Relaxed surfaces of Zn2V3Ga2Al5 (P4/mmm)

Miller indices refer to the conventional cell with roughly a = 3.7 Å, c = 12.3 Å. A slab's termination, or an adsorbate's site, needn't be the most stable one. Unless it was free, the lattice is the bulk crystal's, which may come from another functional.

A (001) slab with H added as an adsorbate (Al10Ga4HV6Zn4), relaxed in r2SCAN with the first 16 atoms held:
25
Lattice="3.7288 3.7288 0 -3.7288 3.7288 0 0 0 24.8307" pbc="T T F"
Ga -1.864 1.864 5.819
Ga 1.864 1.864 5.819
V 0 0 6.128
V 0 3.729 6.128
Al 0 1.864 8.093
Al -1.864 3.729 8.093
Al 1.864 3.729 8.093
Al 0 5.593 8.093
Al 0 0 10.186
V -1.864 1.864 10.186
V 1.864 1.864 10.186
Al 0 3.729 10.186
Al 0 1.864 12.25
Al -1.864 3.729 12.25
Al 1.864 3.729 12.25
Al 0 5.593 12.25
Ga -1.843 1.886 14.308
V 0.004 3.733 14.322
V 3.716 3.716 14.293
Ga 1.852 1.852 14.405
Zn 1.909 3.842 16.304
Zn 0.113 5.638 16.304
Zn 0.008 1.899 16.444
Zn -1.83 3.737 16.444
H 1.498 1.498 17.359

A (001) slab with H added as an adsorbate (Al10Ga4HV6Zn4), relaxed in r2SCAN with the first 16 atoms held:
25
Lattice="3.7288 3.7288 0 -3.7288 3.7288 0 0 0 24.8307" pbc="T T F"
Zn 0 1.864 5.95
Zn -1.864 3.729 5.95
Zn 1.864 3.729 5.95
Zn 0 5.593 5.95
Ga -1.864 1.864 7.906
Ga 1.864 1.864 7.906
V 0 0 8.045
V 0 3.729 8.045
Al 0 1.864 10.08
Al -1.864 3.729 10.08
Al 1.864 3.729 10.08
Al 0 5.593 10.08
Al 0 0 12.144
V -1.864 1.864 12.144
V 1.864 1.864 12.144
Al 0 3.729 12.144
Al -1.864 3.733 14.207
Al 1.864 3.725 14.214
Al -0.004 1.865 14.252
Al 0.004 5.593 14.252
V -3.647 3.729 16.231
V -0.082 3.729 16.231
Ga 1.864 1.99 16.495
Ga 1.864 5.461 16.502
H -1.864 3.693 17.011

A (001) slab with H added as an adsorbate (Al10Ga4HV6Zn4), relaxed in r2SCAN with the first 16 atoms held:
25
Lattice="3.7288 3.7288 0 -3.7288 3.7288 0 0 0 24.8307" pbc="T T F"
Zn 0 1.864 5.95
Zn -1.864 3.729 5.95
Zn 1.864 3.729 5.95
Zn 0 5.593 5.95
Ga -1.864 1.864 7.906
Ga 1.864 1.864 7.906
V 0 0 8.045
V 0 3.729 8.045
Al 0 1.864 10.08
Al -1.864 3.729 10.08
Al 1.864 3.729 10.08
Al 0 5.593 10.08
Al 0 0 12.144
V -1.864 1.864 12.144
V 1.864 1.864 12.144
Al 0 3.729 12.144
Al -0.008 1.872 14.213
Al -1.857 3.721 14.213
Al 1.863 3.729 14.245
Al 0 5.592 14.245
V -0.01 3.718 16.172
V 0.039 0.039 16.261
Ga -1.833 1.896 16.486
Ga 1.893 1.893 16.501
H 2.927 2.927 17.53
